Relaxed point defects in BaGeO3 (P212121)

Each is one defect in a periodic cell, named by the atoms that it adds and removes. Nearby atoms may have rearranged, and its site needn't be the most stable one. Unless it was free, the lattice is the bulk crystal's, which may come from another functional.

One interstitial Fe atom (Ba16FeGe16O48, charge -2, atomic moments summing to 3.8 μB), loosely relaxed in r2SCAN:
81
Lattice="9.2501 -5.7348 0 -9.2501 -5.7348 0 0 0 -12.875" pbc="T T T"
O -5.877 -4.525 -12.275
O -1.287 -4.516 -12.263
O -1.262 -10.111 -12.157
O 3.315 -4.546 -12.232
O -7.949 -6.507 -12.043
O -3.293 -6.356 -11.966
O 1.217 -6.359 -11.895
Ge -3.119 -4.614 -11.947
Ge 1.509 -4.636 -11.937
Ge 6.203 -4.578 -11.901
Ge 1.526 -10.484 -11.756
O 5.967 -6.302 -11.847
Ba 3.672 -7.371 -11.251
Ba -5.579 -7.512 -11.148
Ba -1.023 -7.466 -11.103
Ba -0.966 -1.847 -11.138
O -3.268 -3.435 -10.678
O -3.427 -9.27 -10.561
O 1.179 -3.622 -10.567
O -5.141 -5.563 -9.723
Fe -6.23 -4.204 -9.583
O 1.943 -8.412 -9.356
O -1.203 -6.449 -8.664
O 8.009 -6.439 -8.728
O 3.467 -6.343 -8.695
Ba -3.39 -4.65 -8.166
Ba 5.47 -4.724 -8.162
Ba 1.106 -4.777 -8.15
Ba 0.668 -10.479 -7.917
Ge 2.832 -7.73 -7.794
Ge -6.186 -7.583 -7.585
O -5.84 -3.699 -7.549
O -1.102 -3.476 -7.459
O -1.447 -9.243 -7.404
Ge -1.501 -1.779 -7.376
Ge -1.582 -7.503 -7.329
O 5.945 -7.514 -7.154
O 3.279 -3.614 -7.228
O 1.139 -7.528 -7.069
O -3.376 -7.304 -7.099
O 1.201 -1.685 -7.074
O 3.465 -7.199 -6.01
O -5.751 -6.935 -5.779
O -1.048 -6.981 -5.68
O -1.054 -1.156 -5.734
Ge 5.196 -6.972 -5.582
Ge -3.983 -6.872 -5.444
Ge 0.776 -6.944 -5.404
Ge 0.769 -1.177 -5.412
O 5.544 -5.27 -5.346
O -8.252 -5.193 -5.18
O -3.556 -5.203 -5.171
O 1.065 -5.244 -5.179
Ba -5.953 -3.966 -4.725
Ba -1.442 -9.731 -4.576
Ba -1.31 -3.933 -4.62
Ba 3.271 -3.878 -4.609
O -3.605 -8.049 -4.204
O -3.652 -2.287 -4.241
O 1.052 -8.088 -4.125
O 1.016 -2.316 -4.124
O 3.568 -5.151 -2.251
O -5.701 -5.102 -2.336
O -1.076 -5.127 -2.304
O 8.111 -5.094 -2.205
Ba -3.332 -6.753 -1.869
Ba 1.289 -6.775 -1.863
Ba 5.902 -6.804 -1.898
Ba 1.311 -0.984 -1.815
O -1.095 -2.282 -1.251
O -1.051 -7.985 -1.182
O 3.548 -7.993 -1.221
O 3.554 -2.287 -1.235
Ge -0.697 -9.679 -0.967
Ge -5.425 -3.973 -1.039
Ge -0.778 -3.976 -1.035
Ge 3.859 -3.979 -1.003
O 1.068 -9.824 -0.656
O -3.602 -4.029 -0.733
O 1.022 -4.042 -0.704
O 5.647 -4.016 -0.657

One interstitial Fe atom (Ba16FeGe16O48, charge -4), loosely relaxed in r2SCAN:
81
Lattice="9.2501 -5.7348 0 -9.2501 -5.7348 0 0 0 -12.875" pbc="T T T"
O 1.298 -7.533 -12.72
O -1.446 -9.86 -12.126
O 3.162 -4.765 -12.118
O -1.496 -4.482 -12.057
O -5.531 -4.801 -11.938
Ge 6.079 -4.529 -11.876
Ge 1.718 -10.175 -11.771
O 5.928 -6.276 -11.774
Ge -3.385 -4.629 -11.796
O -3.318 -6.396 -11.712
Ge 1.342 -4.787 -11.535
O -8.057 -6.095 -11.388
Ba 3.525 -7.484 -11.248
Ba -0.765 -7.445 -11.132
Ba -1.003 -1.778 -11.077
Ba -5.749 -7.492 -11.029
O 1.257 -3.248 -10.564
O 5.56 -3.567 -10.516
O -3.484 -3.478 -10.465
O 1.567 -9.166 -10.288
O 3.572 -6.402 -8.772
O -1.279 -6.238 -8.745
O 8.042 -6.367 -8.628
O -5.83 -6.326 -8.594
Ba 0.989 -4.51 -8.264
Ba 1.043 -10.448 -8.21
Ba 5.69 -4.665 -8.203
Ba -3.697 -4.604 -8.164
O -1.214 -9.082 -7.766
Ge -1.585 -7.409 -7.5
O -1.287 -3.464 -7.52
O 3.429 -3.466 -7.523
Ge -6.127 -7.494 -7.352
Ge 3.131 -7.399 -7.421
Ge -1.549 -1.755 -7.351
O 3.342 -9.119 -7.324
O 1.331 -7.097 -7.268
O -3.365 -7.357 -7.084
O 5.917 -7.339 -7.034
O 1.316 -1.744 -7.048
O -1.04 -6.821 -5.87
O 3.624 -6.676 -5.807
O -5.63 -6.973 -5.69
O -1.002 -1.295 -5.688
Ge 0.751 -6.672 -5.613
Ge -3.827 -6.79 -5.4
Ge 5.404 -6.735 -5.392
O -8.191 -5.127 -5.435
Ge 0.794 -1.103 -5.42
O -3.556 -5.077 -5.327
O 1.012 -4.977 -5.285
O 5.819 -5.057 -5.204
Ba 3.389 -3.865 -4.615
Ba -1.392 -3.862 -4.507
O 1.125 -7.847 -4.42
Ba -6.053 -3.851 -4.299
Ba -1.06 -9.546 -4.161
O -3.483 -7.916 -4.133
O 5.679 -7.898 -4.135
O 1.141 -2.168 -4.092
O 1.274 -9.876 -2.545
O -5.323 -5.392 -2.269
O 3.375 -4.979 -2.267
O -1.226 -5.052 -2.17
Ba 1.148 -6.509 -2.112
O 7.929 -5.317 -1.936
O -1.167 -8.22 -1.726
Ba 1.217 -0.911 -1.726
Ba -3.386 -6.977 -1.58
Ba 5.825 -6.88 -1.649
O 3.406 -8.23 -1.535
Ge -0.599 -9.744 -0.954
Ge -5.542 -4.216 -0.954
O -1.088 -2.296 -1.044
O 3.315 -2.301 -0.88
Fe 1.566 -9.162 -0.842
Ge -0.877 -4.012 -0.799
Ge 3.593 -4.021 -0.819
O 5.41 -4.05 -0.614
O -3.717 -3.896 -0.559
O 0.887 -4.244 -0.431

One interstitial Fe atom (Ba16FeGe16O48, charge -3, atomic moments summing to 2.8 μB), loosely relaxed in r2SCAN:
81
Lattice="9.2501 -5.7348 0 -9.2501 -5.7348 0 0 0 -12.875" pbc="T T T"
O 1.158 -7.543 -12.815
O -1.447 -9.708 -12.277
O 3.191 -4.806 -12.118
O -5.479 -4.711 -11.997
O -1.424 -4.544 -12.01
Ge 6.12 -4.503 -11.915
O 6.025 -6.249 -11.775
Ge -3.306 -4.649 -11.771
Ge 1.687 -10.269 -11.738
O -3.32 -6.411 -11.674
Ge 1.365 -4.83 -11.532
Ba 3.568 -7.468 -11.221
O -8.034 -6.132 -11.137
Ba -5.727 -7.551 -10.981
Ba -0.802 -7.416 -11.04
Ba -0.996 -1.849 -10.973
O 1.29 -3.299 -10.556
O 5.634 -3.552 -10.539
O -3.446 -3.464 -10.476
O 1.606 -9.142 -10.344
O 3.595 -6.427 -8.775
O -1.312 -6.193 -8.701
O -5.825 -6.318 -8.594
O 8.013 -6.339 -8.591
Ba 1.045 -10.467 -8.256
Ba 5.687 -4.671 -8.216
Ba 0.986 -4.499 -8.241
Ba -3.702 -4.59 -8.148
O -1.216 -9.06 -7.807
Ge -1.602 -7.4 -7.489
O 3.427 -3.455 -7.538
O -1.288 -3.447 -7.522
Ge -6.143 -7.487 -7.359
Ge 3.122 -7.407 -7.421
O 3.318 -9.129 -7.308
O 1.325 -7.077 -7.285
Ge -1.563 -1.744 -7.326
O -3.379 -7.365 -7.068
O 5.901 -7.364 -7.01
O 1.3 -1.754 -7.048
O -1.043 -6.871 -5.847
O 3.598 -6.684 -5.804
O -5.665 -6.949 -5.698
O -1.012 -1.292 -5.662
Ge 0.753 -6.701 -5.617
Ge -3.865 -6.796 -5.398
Ge 5.373 -6.748 -5.381
O -8.196 -5.131 -5.442
Ge 0.79 -1.107 -5.418
O -3.579 -5.085 -5.303
O 5.797 -5.07 -5.216
O 0.988 -5.014 -5.233
Ba 3.378 -3.868 -4.63
Ba -1.409 -3.866 -4.524
O 1.147 -7.892 -4.443
Ba -6.059 -3.887 -4.352
Ba -1.135 -9.551 -4.336
O -3.558 -7.93 -4.13
O 5.634 -7.902 -4.111
O 1.141 -2.162 -4.08
O 1.29 -9.874 -2.497
O 3.344 -4.991 -2.274
Ba 1.076 -6.44 -2.208
O -5.396 -5.369 -2.195
O -1.211 -4.996 -2.159
O -1.253 -8.192 -2
O 7.966 -5.309 -2.019
Ba 1.204 -0.954 -1.723
Ba -3.422 -6.986 -1.586
Ba 5.893 -6.851 -1.649
O 3.489 -8.231 -1.348
Ge -0.698 -9.631 -1.12
Fe 1.488 -9.076 -0.897
Ge -5.362 -4.177 -0.909
O -1.051 -2.275 -0.927
Ge -0.853 -4.005 -0.756
Ge 3.578 -4.044 -0.823
O 3.308 -2.317 -0.846
O 5.404 -4.077 -0.649
O -3.547 -3.967 -0.58
O 0.918 -4.256 -0.421

One interstitial Fe atom (Ba16FeGe16O48, charge -1, atomic moments summing to 3 μB), loosely relaxed in r2SCAN:
81
Lattice="9.2501 -5.7348 0 -9.2501 -5.7348 0 0 0 -12.875" pbc="T T T"
O -1.338 -10.201 -12.251
O -1.328 -4.562 -12.281
O 3.292 -4.59 -12.282
O -5.974 -4.503 -12.152
O -8.008 -6.44 -12.075
Ge 6.132 -4.634 -11.968
Ge 1.502 -4.668 -11.925
Ge -3.137 -4.607 -11.942
O -3.424 -6.326 -11.843
O 5.897 -6.345 -11.755
Ge 1.38 -10.401 -11.71
O 1.173 -6.372 -11.743
Ba -5.708 -7.537 -11.283
Ba -1.146 -7.517 -11.179
Ba 3.615 -7.523 -11.175
Ba -0.962 -1.811 -11.184
O -3.483 -9.235 -10.695
O 1.213 -3.556 -10.621
O -3.307 -3.501 -10.612
O 2.33 -8.727 -9.249
Fe -6.099 -4.675 -9.113
O -5.566 -6.452 -8.828
O 7.98 -6.374 -8.803
O -1.178 -6.408 -8.719
O 3.436 -6.389 -8.641
Ba 5.499 -4.803 -8.356
Ba 1.164 -4.833 -8.27
Ba -3.266 -4.526 -8.193
Ba 0.555 -10.304 -8.02
Ge 2.977 -7.832 -7.704
O 3.39 -3.366 -7.574
O -1.616 -9.151 -7.482
O -0.987 -3.394 -7.526
Ge -6.102 -7.388 -7.436
Ge -1.621 -7.417 -7.369
Ge -1.468 -1.718 -7.449
O 5.993 -7.518 -7.178
O -5.605 -3.717 -7.231
O 1.369 -1.399 -7.201
O 1.219 -7.628 -7.104
O -3.367 -7.035 -7.055
O 3.511 -7.102 -5.959
O -0.953 -1.057 -5.852
O -5.663 -6.821 -5.772
O -1.009 -6.952 -5.737
Ge 5.262 -6.916 -5.612
Ge 0.822 -6.91 -5.492
O 5.603 -5.202 -5.496
Ge 0.842 -1.033 -5.486
O 1.097 -5.187 -5.434
Ge -3.888 -6.791 -5.346
O 1.049 -10.803 -5.194
O -3.507 -5.199 -4.796
Ba 3.325 -3.962 -4.716
Ba -1.429 -9.698 -4.611
Ba -1.23 -3.872 -4.643
Ba -5.919 -3.848 -4.568
O 1.123 -2.259 -4.293
O -3.533 -2.193 -4.263
O -3.621 -8.099 -4.227
O 1.077 -7.959 -4.134
O 3.464 -5.157 -2.354
O -1.094 -5.123 -2.337
O 8.1 -5.12 -2.284
O -5.76 -5.163 -2.231
Ba 5.871 -6.857 -1.859
Ba -3.381 -6.704 -1.924
Ba 1.273 -0.978 -1.855
Ba 1.235 -6.841 -1.803
O -1.157 -8.012 -1.197
O 3.494 -8.035 -1.216
O -1.099 -2.307 -1.241
O 3.531 -2.323 -1.234
Ge 3.802 -4.032 -1.072
Ge -0.745 -9.706 -1.03
Ge -0.789 -4.005 -1.043
Ge -5.531 -4.013 -0.945
O 5.587 -4.175 -0.759
O 1.023 -9.793 -0.72
O 0.997 -4.121 -0.702
O -3.686 -4.025 -0.685

One interstitial Fe atom (Ba16FeGe16O48, charge +1, atomic moments summing to 3 μB), loosely relaxed in r2SCAN:
81
Lattice="9.2501 -5.7348 0 -9.2501 -5.7348 0 0 0 -12.875" pbc="T T T"
O -1.254 -10.132 -12.154
O -5.886 -4.605 -12.236
O 3.253 -4.432 -12.2
O -1.392 -4.356 -12.128
Ge 1.565 -10.388 -11.887
Ge -3.178 -4.644 -11.923
Ge 1.442 -4.494 -11.897
Ge 6.197 -4.549 -11.887
O -3.345 -6.373 -11.831
O -8.062 -6.344 -11.807
O 5.923 -6.267 -11.801
O 1.119 -6.206 -11.793
Ba 3.555 -7.122 -11.306
Ba -5.639 -7.521 -11.058
Ba -1.035 -7.505 -11.076
Ba -1.029 -1.764 -11.097
O -3.431 -9.222 -10.565
O -3.744 -3.67 -10.568
O 1.173 -3.431 -10.553
O 1.501 -9.342 -10.476
Fe -5.638 -3.928 -10
O -5.824 -6.384 -8.661
O -1.206 -6.432 -8.667
O 8.038 -6.414 -8.705
O 3.352 -6.3 -8.73
Ba 1.052 -4.691 -8.202
Ba 5.623 -4.712 -8.2
Ba 0.919 -10.514 -8.141
Ba -3.441 -4.786 -8.063
O 3.391 -9.227 -8.031
Ge 3.071 -7.559 -7.569
O -1.268 -9.28 -7.533
O -1.184 -3.498 -7.526
O 3.397 -3.491 -7.505
Ge -1.515 -7.567 -7.384
Ge -6.155 -7.517 -7.382
Ge -1.525 -1.796 -7.41
O 1.297 -7.557 -7.132
O 5.927 -7.463 -7.137
O -3.314 -7.449 -7.065
O 1.292 -1.692 -7.079
O 3.604 -7.213 -5.874
O -1.033 -1.229 -5.756
O -5.641 -6.96 -5.724
O -0.971 -7.034 -5.742
Ge 5.37 -6.957 -5.484
Ge 0.837 -6.95 -5.469
Ge -3.842 -6.91 -5.412
Ge 0.763 -1.157 -5.426
O -8.183 -5.184 -5.279
O -3.512 -5.207 -5.253
O 1.136 -5.239 -5.32
O 5.62 -5.245 -5.284
Ba -1.326 -9.714 -4.624
Ba -5.921 -3.993 -4.635
Ba -1.256 -3.964 -4.612
Ba 3.326 -3.926 -4.619
O -3.542 -2.315 -4.175
O -3.533 -8.051 -4.14
O 1.144 -8.036 -4.148
O 1.07 -2.292 -4.148
O -5.768 -5.055 -2.281
O -1.073 -10.797 -2.212
O -1.145 -5.073 -2.201
O 3.508 -5.063 -2.223
Ba 5.884 -6.712 -1.877
Ba -3.352 -6.771 -1.813
Ba 1.247 -6.701 -1.845
Ba 1.253 -1.04 -1.798
O -1.168 -2.193 -1.17
O 3.52 -7.955 -1.109
O -1.066 -7.946 -1.147
O 3.527 -2.209 -1.145
Ge -0.743 -9.641 -0.961
Ge -5.428 -3.93 -1.004
Ge -0.883 -3.891 -0.957
Ge 3.835 -3.907 -0.969
O -3.63 -4.042 -0.691
O 0.922 -3.924 -0.651
O 1.049 -9.71 -0.602
O 5.633 -3.996 -0.645

One interstitial Fe atom (Ba16FeGe16O48, charge +3, atomic moments summing to 4.8 μB), loosely relaxed in r2SCAN:
81
Lattice="9.2501 -5.7348 0 -9.2501 -5.7348 0 0 0 -12.875" pbc="T T T"
O 3.253 -4.678 -12.23
O -1.195 -10.275 -12.146
O -5.94 -4.622 -12.091
O -1.472 -4.462 -12.016
Ge 1.487 -10.512 -11.911
Ge 1.439 -4.688 -11.902
Ge 6.252 -4.696 -11.861
O -8.024 -6.476 -11.843
O -3.468 -6.473 -11.821
Ge -3.252 -4.759 -11.839
O 1.127 -6.39 -11.684
O 5.944 -6.4 -11.678
Ba 3.585 -7.244 -11.217
Ba -1.154 -7.525 -11.081
Ba -5.649 -7.839 -11.049
Ba -0.957 -1.835 -11.034
O -3.365 -9.293 -10.606
O 1.183 -3.529 -10.643
O 1.604 -9.594 -10.381
O -3.966 -3.918 -10.425
Fe -5.795 -4.387 -9.858
O -5.867 -6.002 -8.897
O -1.168 -6.305 -8.701
O 3.373 -6.191 -8.704
O 8.03 -6.234 -8.729
O 3.455 -9.057 -8.302
O 3.436 -3.07 -8.258
Ba 1.104 -4.614 -8.245
Ba 5.616 -4.635 -8.211
Ba 0.734 -10.288 -7.962
Ba -3.225 -4.51 -7.888
Ge 3.076 -7.465 -7.577
Ge -6.156 -7.25 -7.605
O -1.016 -3.306 -7.564
O -1.392 -9.12 -7.456
Ge -1.557 -7.393 -7.397
Ge -1.431 -1.622 -7.417
O 1.333 -1.45 -7.203
O 1.324 -7.571 -7.135
O 6.018 -7.437 -7.143
O -3.345 -7.173 -7.148
O 3.677 -7.314 -5.905
O -5.656 -6.858 -5.926
O -0.975 -6.84 -5.775
O -0.937 -1.028 -5.786
Ge 0.832 -6.865 -5.498
Ge 5.422 -6.91 -5.507
Ge -3.883 -6.772 -5.465
Ge 0.867 -1.029 -5.469
O 1.248 -5.176 -5.433
O 5.572 -5.178 -5.392
O -8.09 -5.062 -5.251
O -3.578 -5.079 -5.197
Ba -1.356 -9.656 -4.578
Ba -1.2 -3.909 -4.563
Ba 3.357 -3.874 -4.523
Ba -5.927 -3.867 -4.394
O 1.149 -2.234 -4.254
O -3.609 -7.97 -4.242
O 1.09 -7.95 -4.17
O -3.439 -2.226 -4.183
O 3.533 -5.191 -2.276
O -1.283 -5.096 -2.169
O 8.212 -5.146 -2.224
O -5.787 -5.167 -2.124
Ba -3.413 -6.829 -1.806
Ba 1.21 -6.787 -1.795
Ba 5.918 -6.838 -1.801
Ba 1.254 -1.174 -1.781
O -1.129 -8.037 -1.134
O 3.476 -8.032 -1.073
O 3.526 -2.4 -1.122
Ge -0.766 -9.723 -0.965
Ge 3.868 -4.094 -0.972
O -1.13 -2.283 -1.028
Ge -5.467 -3.994 -0.891
Ge -0.942 -4.001 -0.865
O 1.038 -9.727 -0.57
O 0.863 -4.18 -0.649
O 5.661 -4.207 -0.631
O -3.681 -4.031 -0.546
